Relaxed structures from a DFT study of H on O's site in HfZrO4 (P-1)

They can include metastable forms and reference structures, such as a clean host or a free molecule. Learned potentials proposed many of the starting structures, and made any amorphous part.

A periodic cell (HHf12O47Zr12, charge -1), relaxed in HSE06:
72
Lattice="-6.0065 5.1987 -5.2178 -6.0416 -5.2094 -5.2139 -3.3502 0.0228 10.493" pbc="T T T"
O -8.587 -0.828 -7.117
Zr -10.298 0.204 -6.778
Hf -7.382 -2.388 -6.335
Hf -7.371 2.802 -6.292
O -9.049 1.686 -5.951
O -10.946 -1.253 -5.317
O -6.393 -3.889 -5.18
O -6.253 1.232 -5.1
O -11.403 1.29 -5.065
O -8.145 -1.686 -4.466
O -8.071 3.487 -4.408
Hf -9.825 -2.823 -4.123
Hf -9.779 2.379 -4.112
Zr -6.912 -0.252 -3.692
Zr -12.056 -0.211 -3.667
O -8.615 0.883 -3.36
O -10.481 -1.351 -2.706
O -5.367 -1.364 -2.717
O -5.335 3.757 -2.675
O -5.846 -3.837 -2.458
O -10.935 1.344 -2.451
O -5.827 1.3 -2.473
O -12.782 -0.884 -1.754
O -7.683 -0.913 -1.799
O -2.531 -0.889 -1.813
O -7.612 4.329 -1.788
Zr -9.368 0.216 -1.49
Zr -4.241 0.207 -1.52
Zr -14.497 0.216 -1.412
Hf -6.457 -2.377 -1.05
Hf -6.461 2.806 -1.062
O -8.189 1.716 -0.753
O -3.088 1.764 -0.836
O -8.182 -3.483 -0.747
O -10.052 -1.266 -0.083
O -4.898 -1.262 -0.093
O -5.363 1.269 0.141
O -10.516 1.283 0.169
O -12.353 -1.755 0.837
O -7.238 -1.7 0.828
O -7.207 3.482 0.84
Hf -8.946 -2.83 1.125
Hf -8.928 2.394 1.14
Zr -11.189 -0.208 1.537
Zr -0.769 -0.188 1.508
Zr -6.027 -0.219 1.553
O -2.572 0.926 1.822
O -7.747 -4.298 1.885
O -7.737 0.889 1.85
H -12.641 1.309 2.134
O -9.626 -1.326 2.516
O -4.448 -1.336 2.519
O -9.57 3.869 2.541
O -4.913 1.344 2.746
O -10.074 -3.844 2.756
O -10.045 1.353 2.777
O -6.778 -0.891 3.435
Zr -8.487 0.22 3.747
Zr -3.303 0.228 3.695
Hf -5.571 -2.364 4.178
Hf -5.567 2.808 4.16
O -7.269 -3.48 4.493
O -7.282 1.708 4.46
O -9.142 -1.279 5.143
O -3.99 -1.263 5.131
O -9.116 3.884 5.142
O -4.462 1.269 5.358
O -6.313 -1.723 6.058
Hf -8.062 -2.896 6.346
Hf -8.04 2.373 6.358
Zr -5.135 -0.224 6.776
O -6.856 0.875 7.074

A periodic cell (HHf12O47Zr12, charge -2, net moment 1 μB), relaxed in HSE06:
72
Lattice="-6.0065 5.1987 -5.2178 -6.0416 -5.2094 -5.2139 -3.3502 0.0228 10.493" pbc="T T T"
O -8.543 -0.811 -6.955
Zr -10.243 0.232 -6.631
Hf -7.324 -2.357 -6.307
Hf -7.352 2.814 -6.3
O -9.075 1.746 -5.928
O -10.951 -1.293 -5.28
O -6.312 -3.909 -5.107
O -6.264 1.267 -5.085
O -11.407 1.3 -5.023
O -8.115 -1.718 -4.392
O -8.081 3.491 -4.37
Hf -9.819 -2.806 -4.106
Hf -9.79 2.388 -4.06
Zr -6.875 -0.26 -3.673
Zr -12.086 -0.205 -3.648
O -8.613 0.869 -3.367
O -5.314 -1.392 -2.684
O -10.489 -1.327 -2.711
O -5.328 3.811 -2.7
O -5.768 -3.896 -2.472
O -5.804 1.318 -2.459
O -10.933 1.361 -2.445
O -7.63 -0.887 -1.768
O -2.504 -0.857 -1.78
O -7.611 4.339 -1.768
O -12.756 -0.82 -1.709
Zr -9.37 0.207 -1.464
Zr -4.224 0.216 -1.498
Zr -14.465 0.275 -1.391
Hf -6.45 2.813 -1.053
Hf -6.438 -2.384 -1.048
O -8.16 -3.47 -0.752
O -8.164 1.724 -0.758
O -3.059 1.765 -0.809
O -9.983 -1.308 -0.153
O -4.884 -1.256 -0.07
O -10.489 1.323 0.128
O -5.355 1.271 0.155
H -13.439 0.343 0.818
O -12.323 -1.791 0.887
O -7.202 -1.708 0.854
O -7.21 3.481 0.852
Hf -8.948 2.386 1.136
Hf -8.973 -2.741 1.16
Zr -0.837 -0.208 1.531
Zr -6.028 -0.195 1.573
Zr -11.541 0.01 1.617
O -7.742 0.897 1.839
O -2.579 0.896 1.831
O -7.783 -4.314 1.859
O -4.435 -1.323 2.544
O -9.542 -1.327 2.586
O -9.555 3.885 2.554
O -10.084 -3.831 2.786
O -10.062 1.39 2.784
O -4.887 1.375 2.767
O -6.712 -0.775 3.48
Zr -8.514 0.217 3.742
Zr -3.307 0.259 3.744
Hf -5.562 -2.344 4.176
Hf -5.55 2.837 4.197
O -7.373 -3.265 4.328
O -7.306 1.766 4.451
O -3.968 -1.223 5.147
O -9.154 -1.211 5.178
O -9.146 3.928 5.161
O -4.459 1.292 5.383
O -6.264 -1.719 6.085
Hf -7.896 -2.973 6.399
Hf -8.025 2.391 6.359
Zr -5.105 -0.192 6.799
O -6.863 0.86 7.074

A periodic cell (HHf12O47Zr12, charge -3), relaxed in HSE06:
72
Lattice="-6.0065 5.1987 -5.2178 -6.0416 -5.2094 -5.2139 -3.3502 0.0228 10.493" pbc="T T T"
O -8.552 -0.809 -6.971
Zr -10.26 0.226 -6.656
Hf -7.325 -2.356 -6.313
Hf -7.357 2.817 -6.285
O -9.074 1.743 -5.923
O -10.96 -1.292 -5.267
O -6.379 -3.9 -5.139
O -6.262 1.271 -5.075
O -11.411 1.308 -5.008
O -8.127 -1.708 -4.395
O -8.071 3.488 -4.364
Hf -9.816 -2.813 -4.107
Hf -9.777 2.388 -4.054
Zr -6.865 -0.271 -3.667
Zr -12.087 -0.204 -3.643
O -8.612 0.869 -3.356
O -5.315 -1.387 -2.665
O -10.488 -1.332 -2.703
O -5.338 3.765 -2.662
O -5.813 1.302 -2.451
O -5.823 -3.875 -2.428
O -10.94 1.35 -2.429
O -7.638 -0.895 -1.763
O -2.506 -0.855 -1.779
O -7.609 4.339 -1.752
O -12.761 -0.816 -1.713
Zr -9.367 0.206 -1.458
Zr -4.232 0.207 -1.499
Zr -14.495 0.279 -1.4
Hf -6.436 -2.382 -1.036
Hf -6.45 2.808 -1.044
O -8.155 1.716 -0.752
O -3.078 1.775 -0.818
O -8.173 -3.461 -0.749
O -9.988 -1.307 -0.145
O -4.881 -1.255 -0.055
O -10.454 1.325 0.135
O -5.359 1.263 0.161
H -13.071 0.506 0.589
O -12.322 -1.794 0.892
O -7.207 -1.709 0.873
O -7.207 3.471 0.864
Hf -8.945 2.388 1.144
Hf -8.981 -2.749 1.16
Zr -0.784 -0.189 1.535
Zr -6.025 -0.202 1.589
Zr -11.542 0.025 1.617
O -7.801 -4.331 1.836
O -7.743 0.892 1.844
O -2.581 0.902 1.835
O -9.53 -1.33 2.59
O -4.442 -1.336 2.553
O -9.564 3.879 2.56
O -10.115 -3.828 2.76
O -10.064 1.388 2.794
O -4.894 1.376 2.766
O -6.701 -0.759 3.502
Zr -3.304 0.252 3.739
Zr -8.515 0.215 3.751
Hf -5.596 -2.372 4.208
Hf -5.558 2.844 4.199
O -7.457 -3.217 4.26
O -7.31 1.774 4.449
O -9.178 -1.19 5.176
O -3.963 -1.225 5.151
O -9.134 3.915 5.165
O -4.468 1.286 5.371
O -6.265 -1.728 6.09
Hf -7.881 -3.071 6.393
Hf -8.024 2.394 6.366
Zr -5.116 -0.203 6.787
O -6.879 0.85 7.066

A periodic cell (HHf12O47Zr12, net moment 1 μB), relaxed in HSE06:
72
Lattice="-6.0065 5.1987 -5.2178 -6.0416 -5.2094 -5.2139 -3.3502 0.0228 10.493" pbc="T T T"
O -8.534 -0.832 -7.017
Zr -10.273 0.177 -6.684
Hf -7.371 -2.388 -6.32
Hf -7.35 2.808 -6.318
O -9.092 1.73 -6.046
O -10.929 -1.275 -5.313
O -6.287 -3.935 -5.107
O -11.401 1.264 -5.085
O -6.268 1.252 -5.107
O -8.11 -1.721 -4.418
O -8.096 3.464 -4.412
Hf -9.829 -2.819 -4.104
Hf -9.826 2.386 -4.119
Zr -12.071 -0.222 -3.664
Zr -6.936 -0.208 -3.682
O -8.648 0.88 -3.397
O -10.489 -1.342 -2.708
O -5.356 -1.328 -2.71
O -5.304 3.871 -2.732
O -5.713 -3.851 -2.524
O -10.957 1.346 -2.47
O -5.816 1.35 -2.478
O -12.813 -0.893 -1.792
O -7.667 -0.887 -1.792
O -2.519 -0.864 -1.796
O -7.621 4.328 -1.804
Zr -14.513 0.224 -1.471
Zr -9.383 0.219 -1.48
Zr -4.236 0.23 -1.509
Hf -6.468 -2.378 -1.064
Hf -6.462 2.809 -1.069
O -8.17 -3.494 -0.766
O -8.165 1.717 -0.772
O -3.059 1.754 -0.806
O -10.03 -1.286 -0.101
O -4.902 -1.267 -0.102
O -10.491 1.298 0.122
O -5.355 1.274 0.146
O -12.397 -1.715 0.801
O -7.221 -1.711 0.809
O -7.216 3.492 0.812
Hf -8.955 -2.796 1.126
Hf -8.934 2.379 1.122
Zr -0.895 -0.236 1.512
Zr -11.133 -0.224 1.581
Zr -6.025 -0.222 1.559
O -7.729 0.886 1.849
O -2.585 0.896 1.825
O -7.752 -4.28 1.879
H -12.836 0.951 1.934
O -4.437 -1.345 2.514
O -9.571 3.88 2.526
O -9.518 -1.353 2.591
O -10.083 -3.853 2.775
O -4.904 1.344 2.759
O -10.037 1.388 2.781
O -6.761 -0.897 3.456
Zr -8.489 0.229 3.731
Zr -3.34 0.23 3.729
Hf -5.57 -2.396 4.179
Hf -5.58 2.826 4.168
O -7.283 1.715 4.462
O -7.265 -3.546 4.57
O -4.022 -1.258 5.13
O -9.139 3.947 5.145
O -9.122 -1.277 5.187
O -4.463 1.279 5.375
O -6.323 -1.755 6.107
Hf -8.097 -2.739 6.339
Hf -8.025 2.398 6.341
Zr -5.136 -0.204 6.784
O -6.856 0.885 7.078

A periodic cell (HHf12O47Zr12, charge +1), relaxed in DD-RSH-CAM:
72
Lattice="-6.0065 5.1987 -5.2178 -6.0416 -5.2094 -5.2139 -3.3502 0.0228 10.493" pbc="T T T"
O -8.57 -0.871 -7.096
Zr -10.275 0.176 -6.673
Hf -7.393 -2.401 -6.314
Hf -7.362 2.806 -6.315
O -9.077 1.696 -6.033
O -10.94 -1.275 -5.315
O -6.285 -3.928 -5.096
O -11.381 1.263 -5.069
O -6.236 1.264 -5.098
O -8.131 -1.687 -4.455
O -8.11 3.485 -4.44
Hf -9.826 -2.821 -4.101
Hf -9.824 2.395 -4.117
Zr -12.066 -0.225 -3.653
Zr -6.947 -0.199 -3.69
O -8.631 0.908 -3.374
O -10.494 -1.344 -2.699
O -5.379 -1.313 -2.732
O -5.321 3.886 -2.729
O -5.684 -3.846 -2.514
O -5.8 1.363 -2.476
O -10.933 1.346 -2.442
O -12.814 -0.916 -1.797
O -7.68 -0.905 -1.82
O -2.536 -0.885 -1.82
O -7.643 4.304 -1.826
Zr -14.5 0.217 -1.456
Zr -9.362 0.224 -1.492
Zr -4.234 0.227 -1.511
Hf -6.47 -2.376 -1.069
Hf -6.472 2.813 -1.065
O -3.049 1.728 -0.78
O -8.153 -3.519 -0.743
O -8.171 1.708 -0.745
O -10.029 -1.279 -0.08
O -4.914 -1.271 -0.115
O -10.487 1.259 0.179
O -5.349 1.274 0.153
O -7.227 -1.696 0.793
O -12.375 -1.637 0.821
O -7.223 3.511 0.799
Hf -8.914 -2.835 1.12
Hf -8.921 2.4 1.129
Zr -0.909 -0.231 1.512
Zr -11.074 -0.26 1.551
Zr -6.033 -0.217 1.55
O -7.727 -4.281 1.905
H -12.812 0.916 1.895
O -7.725 0.912 1.885
O -2.575 0.919 1.852
O -9.595 -1.345 2.527
O -4.47 -1.337 2.505
O -9.588 3.865 2.532
O -10.054 -3.855 2.787
O -10.051 1.339 2.777
O -4.897 1.346 2.769
O -6.789 -0.915 3.442
Zr -3.338 0.221 3.727
Zr -8.453 0.251 3.754
Hf -5.589 -2.395 4.184
Hf -5.563 2.828 4.166
O -7.26 1.718 4.502
O -7.271 -3.545 4.575
O -4.04 -1.272 5.128
O -9.146 3.946 5.149
O -9.144 -1.275 5.153
O -4.445 1.281 5.383
O -6.34 -1.74 6.093
Hf -8.112 -2.722 6.328
Hf -8.027 2.416 6.364
Zr -5.146 -0.203 6.791
O -6.833 0.927 7.1

A periodic cell (HHf12O47Zr12, net moment 1 μB), relaxed in DD-RSH-CAM:
72
Lattice="-6.0065 5.1987 -5.2178 -6.0416 -5.2094 -5.2139 -3.3502 0.0228 10.493" pbc="T T T"
O -8.588 -0.841 -7.12
Zr -10.287 0.192 -6.669
Hf -7.397 -2.39 -6.325
Hf -7.368 2.815 -6.302
O -9.068 1.69 -5.994
O -10.953 -1.257 -5.309
O -6.399 -3.87 -5.168
O -6.239 1.262 -5.091
O -11.377 1.279 -5.045
O -8.157 -1.66 -4.474
O -8.091 3.502 -4.437
Hf -9.824 -2.821 -4.108
Hf -9.793 2.404 -4.107
Zr -6.932 -0.22 -3.694
Zr -12.068 -0.216 -3.645
O -8.618 0.915 -3.357
O -10.498 -1.342 -2.698
O -5.393 -1.338 -2.725
O -5.312 3.841 -2.693
O -5.81 1.342 -2.472
O -5.743 -3.849 -2.449
O -10.925 1.351 -2.434
O -12.813 -0.91 -1.781
O -7.694 -0.916 -1.821
O -2.546 -0.89 -1.829
O -7.633 4.307 -1.821
Zr -9.36 0.228 -1.492
Zr -4.241 0.223 -1.517
Zr -14.512 0.226 -1.429
Hf -6.468 -2.37 -1.059
Hf -6.472 2.818 -1.066
O -3.08 1.752 -0.802
O -8.155 -3.514 -0.731
O -8.174 1.707 -0.735
O -10.039 -1.272 -0.08
O -4.915 -1.262 -0.106
O -10.494 1.266 0.186
O -5.356 1.278 0.153
O -12.366 -1.659 0.828
O -7.239 -1.685 0.802
O -7.223 3.511 0.81
Hf -8.923 -2.843 1.122
Hf -8.924 2.406 1.138
Zr -0.824 -0.186 1.507
Zr -11.093 -0.246 1.55
Zr -6.036 -0.212 1.553
O -7.731 -4.28 1.912
O -7.726 0.919 1.886
O -2.564 0.951 1.855
H -12.78 1.01 1.957
O -9.607 -1.332 2.518
O -4.469 -1.328 2.51
O -9.593 3.872 2.535
O -10.064 -3.842 2.763
O -10.046 1.346 2.783
O -4.9 1.349 2.764
O -6.792 -0.904 3.43
Zr -3.314 0.226 3.709
Zr -8.465 0.245 3.764
Hf -5.59 -2.375 4.189
Hf -5.567 2.822 4.166
O -7.273 -3.515 4.527
O -7.261 1.712 4.502
O -9.159 -1.262 5.142
O -4.021 -1.267 5.126
O -9.133 3.913 5.141
O -4.448 1.279 5.37
O -6.337 -1.725 6.065
Hf -8.109 -2.833 6.326
Hf -8.034 2.411 6.367
Zr -5.155 -0.215 6.778
O -6.843 0.921 7.097

A periodic cell (HHf12O47Zr12, charge -1), relaxed in DD-RSH-CAM:
72
Lattice="-6.0065 5.1987 -5.2178 -6.0416 -5.2094 -5.2139 -3.3502 0.0228 10.493" pbc="T T T"
O -8.593 -0.844 -7.133
Zr -10.29 0.2 -6.78
Hf -7.382 -2.392 -6.333
Hf -7.377 2.801 -6.294
O -9.036 1.665 -5.929
O -10.958 -1.255 -5.327
O -6.377 -3.885 -5.172
O -6.238 1.236 -5.089
O -11.394 1.294 -5.056
O -8.155 -1.67 -4.483
O -8.084 3.506 -4.431
Hf -9.82 -2.822 -4.121
Hf -9.777 2.38 -4.112
Zr -12.061 -0.212 -3.671
Zr -6.92 -0.248 -3.692
O -8.601 0.906 -3.337
O -5.385 -1.358 -2.724
O -10.497 -1.348 -2.715
O -5.357 3.753 -2.679
O -5.838 -3.84 -2.45
O -5.812 1.295 -2.464
O -10.921 1.34 -2.442
O -12.797 -0.905 -1.776
O -7.701 -0.934 -1.823
O -2.545 -0.908 -1.835
O -7.631 4.306 -1.81
Zr -9.363 0.217 -1.489
Zr -4.237 0.208 -1.518
Zr -14.49 0.218 -1.415
Hf -6.463 -2.378 -1.053
Hf -6.466 2.805 -1.064
O -3.073 1.744 -0.812
O -8.17 -3.505 -0.726
O -8.176 1.694 -0.73
O -10.063 -1.269 -0.093
O -4.912 -1.264 -0.103
O -10.505 1.284 0.179
O -5.351 1.273 0.151
O -12.355 -1.748 0.818
O -7.251 -1.68 0.805
O -7.221 3.502 0.818
Hf -8.94 -2.833 1.127
Hf -8.925 2.394 1.14
Zr -11.188 -0.215 1.534
Zr -6.032 -0.219 1.55
Zr -0.776 -0.188 1.509
O -2.561 0.944 1.844
O -7.732 -4.281 1.905
O -7.72 0.911 1.873
H -12.624 1.343 2.153
O -9.637 -1.329 2.509
O -4.465 -1.334 2.511
O -9.587 3.87 2.531
O -10.057 -3.848 2.764
O -10.026 1.349 2.787
O -4.898 1.341 2.754
O -6.793 -0.91 3.411
Zr -8.481 0.223 3.749
Zr -3.298 0.226 3.697
Hf -5.576 -2.364 4.177
Hf -5.571 2.805 4.158
O -7.261 -3.494 4.509
O -7.268 1.687 4.482
O -9.157 -1.277 5.134
O -4.003 -1.267 5.121
O -9.127 3.887 5.134
O -4.45 1.271 5.367
O -6.327 -1.697 6.032
Hf -8.061 -2.886 6.349
Hf -8.035 2.375 6.36
Zr -5.141 -0.223 6.774
O -6.841 0.898 7.098

A periodic cell (HHf12O47Zr12, charge -2, net moment 1 μB), relaxed in DD-RSH-CAM:
72
Lattice="-6.0065 5.1987 -5.2178 -6.0416 -5.2094 -5.2139 -3.3502 0.0228 10.493" pbc="T T T"
O -8.554 -0.836 -6.964
Zr -10.232 0.231 -6.63
Hf -7.328 -2.36 -6.305
Hf -7.359 2.812 -6.302
O -9.057 1.72 -5.901
O -10.961 -1.296 -5.29
O -6.304 -3.906 -5.102
O -6.252 1.27 -5.075
O -11.394 1.301 -5.017
O -8.126 -1.698 -4.408
O -8.095 3.513 -4.394
Hf -9.815 -2.805 -4.104
Hf -9.786 2.389 -4.059
Zr -6.885 -0.256 -3.672
Zr -12.09 -0.205 -3.65
O -8.6 0.893 -3.341
O -5.334 -1.386 -2.693
O -10.504 -1.324 -2.72
O -5.347 3.808 -2.709
O -5.752 -3.898 -2.465
O -5.79 1.314 -2.45
O -10.918 1.36 -2.438
O -7.647 -0.909 -1.79
O -2.519 -0.877 -1.802
O -7.627 4.318 -1.792
O -12.772 -0.84 -1.73
Zr -9.365 0.208 -1.462
Zr -4.219 0.218 -1.497
Zr -14.461 0.275 -1.391
Hf -6.453 2.813 -1.055
Hf -6.444 -2.385 -1.049
O -3.046 1.744 -0.785
O -8.147 -3.491 -0.731
O -8.149 1.702 -0.736
O -9.99 -1.314 -0.164
O -4.897 -1.259 -0.082
O -10.477 1.331 0.132
O -5.342 1.274 0.165
O -7.213 -1.688 0.831
O -7.222 3.503 0.83
O -12.33 -1.785 0.867
H -13.456 0.356 0.862
Hf -8.942 2.387 1.136
Hf -8.967 -2.743 1.159
Zr -0.84 -0.209 1.528
Zr -6.032 -0.195 1.569
Zr -11.532 -0.003 1.626
O -7.769 -4.295 1.88
O -7.727 0.918 1.858
O -2.562 0.918 1.853
O -4.448 -1.319 2.533
O -9.573 3.887 2.541
O -9.549 -1.329 2.583
O -10.069 -3.835 2.794
O -10.038 1.389 2.796
O -4.872 1.372 2.775
O -6.727 -0.798 3.452
Zr -8.506 0.219 3.742
Zr -3.3 0.26 3.744
Hf -5.563 -2.34 4.172
Hf -5.554 2.836 4.197
O -7.36 -3.279 4.347
O -7.291 1.741 4.472
O -3.98 -1.223 5.138
O -9.173 -1.204 5.169
O -9.156 3.928 5.15
O -4.446 1.293 5.392
O -6.281 -1.692 6.057
Hf -7.904 -2.956 6.396
Hf -8.02 2.391 6.358
Zr -5.112 -0.19 6.797
O -6.849 0.882 7.099

A periodic cell (HHf12O47Zr12, charge -3), relaxed in DD-RSH-CAM:
72
Lattice="-6.0065 5.1987 -5.2178 -6.0416 -5.2094 -5.2139 -3.3502 0.0228 10.493" pbc="T T T"
O -8.566 -0.829 -6.99
Zr -10.252 0.221 -6.647
Hf -7.325 -2.356 -6.309
Hf -7.362 2.817 -6.285
O -9.058 1.717 -5.902
O -10.971 -1.296 -5.277
O -6.362 -3.902 -5.127
O -6.249 1.28 -5.064
O -11.4 1.308 -5.001
O -8.138 -1.693 -4.411
O -8.086 3.507 -4.386
Hf -9.812 -2.813 -4.103
Hf -9.776 2.385 -4.055
Zr -6.871 -0.27 -3.668
Zr -12.09 -0.205 -3.646
O -8.599 0.889 -3.331
O -5.33 -1.38 -2.672
O -10.505 -1.328 -2.713
O -5.361 3.764 -2.671
O -5.807 -3.883 -2.422
O -10.928 1.346 -2.421
O -5.799 1.295 -2.441
O -7.655 -0.916 -1.787
O -2.522 -0.877 -1.798
O -7.628 4.317 -1.773
O -12.776 -0.835 -1.733
Zr -9.363 0.205 -1.455
Zr -4.226 0.207 -1.497
Zr -14.489 0.281 -1.401
Hf -6.442 -2.384 -1.041
Hf -6.454 2.806 -1.047
O -3.063 1.754 -0.794
O -8.161 -3.485 -0.727
O -8.141 1.694 -0.733
O -9.992 -1.315 -0.158
O -4.894 -1.258 -0.065
O -10.446 1.329 0.137
O -5.346 1.264 0.17
H -13.061 0.544 0.616
O -7.217 -1.69 0.848
O -7.222 3.493 0.842
O -12.329 -1.778 0.87
Hf -8.941 2.384 1.142
Hf -8.976 -2.749 1.162
Zr -0.795 -0.191 1.536
Zr -6.032 -0.201 1.585
Zr -11.535 0.021 1.62
O -7.786 -4.315 1.857
O -7.728 0.913 1.863
O -2.568 0.919 1.856
O -4.455 -1.334 2.54
O -9.582 3.878 2.548
O -9.537 -1.336 2.587
O -10.097 -3.834 2.771
O -10.045 1.385 2.806
O -4.879 1.37 2.775
O -6.714 -0.778 3.473
Zr -8.512 0.213 3.748
Zr -3.298 0.252 3.74
Hf -5.599 -2.366 4.203
Hf -5.559 2.84 4.199
O -7.457 -3.223 4.277
O -7.296 1.748 4.47
O -3.976 -1.227 5.14
O -9.202 -1.177 5.166
O -9.143 3.92 5.16
O -4.456 1.287 5.383
O -6.282 -1.699 6.063
Hf -7.88 -3.051 6.396
Hf -8.018 2.393 6.366
Zr -5.121 -0.202 6.789
O -6.861 0.874 7.093

A periodic cell (HHf12O47Zr12, net moment 1 μB), relaxed in DD-RSH-CAM:
72
Lattice="-6.0065 5.1987 -5.2178 -6.0416 -5.2094 -5.2139 -3.3502 0.0228 10.493" pbc="T T T"
O -8.55 -0.851 -7.035
Zr -10.271 0.173 -6.677
Hf -7.378 -2.388 -6.322
Hf -7.354 2.807 -6.32
O -9.078 1.705 -6.021
O -10.943 -1.279 -5.321
O -6.279 -3.932 -5.099
O -11.388 1.267 -5.074
O -6.254 1.253 -5.098
O -8.126 -1.697 -4.442
O -8.11 3.486 -4.436
Hf -9.823 -2.82 -4.102
Hf -9.821 2.386 -4.117
Zr -12.079 -0.223 -3.663
Zr -6.943 -0.208 -3.681
O -8.631 0.904 -3.372
O -10.506 -1.339 -2.718
O -5.374 -1.324 -2.717
O -5.322 3.873 -2.739
O -5.693 -3.849 -2.516
O -10.941 1.342 -2.461
O -5.8 1.347 -2.469
O -12.83 -0.917 -1.816
O -7.684 -0.91 -1.816
O -2.537 -0.891 -1.822
O -7.638 4.303 -1.828
Zr -14.505 0.224 -1.467
Zr -9.377 0.219 -1.479
Zr -4.23 0.229 -1.508
Hf -6.474 -2.377 -1.062
Hf -6.468 2.808 -1.07
O -3.045 1.73 -0.781
O -8.155 -3.516 -0.739
O -8.149 1.693 -0.748
O -10.038 -1.291 -0.114
O -4.913 -1.271 -0.111
O -10.474 1.307 0.124
O -5.342 1.275 0.155
O -12.408 -1.706 0.776
O -7.233 -1.689 0.788
O -7.23 3.514 0.788
Hf -8.949 -2.794 1.131
Hf -8.929 2.378 1.123
Zr -0.9 -0.237 1.511
Zr -11.141 -0.222 1.574
Zr -6.03 -0.222 1.557
O -2.567 0.919 1.849
O -7.736 -4.257 1.905
O -7.71 0.908 1.873
H -12.824 0.988 1.949
O -4.453 -1.342 2.505
O -9.587 3.883 2.517
O -9.534 -1.35 2.588
O -10.067 -3.858 2.785
O -4.887 1.34 2.767
O -10.013 1.385 2.792
O -6.774 -0.919 3.432
Zr -8.479 0.226 3.731
Zr -3.332 0.231 3.73
Hf -5.575 -2.399 4.178
Hf -5.584 2.826 4.167
O -7.268 1.688 4.486
O -7.256 -3.562 4.592
O -4.036 -1.259 5.12
O -9.153 3.944 5.135
O -9.14 -1.276 5.176
O -4.448 1.28 5.385
O -6.342 -1.727 6.077
Hf -8.105 -2.729 6.331
Hf -8.019 2.399 6.342
Zr -5.142 -0.204 6.784
O -6.84 0.909 7.103
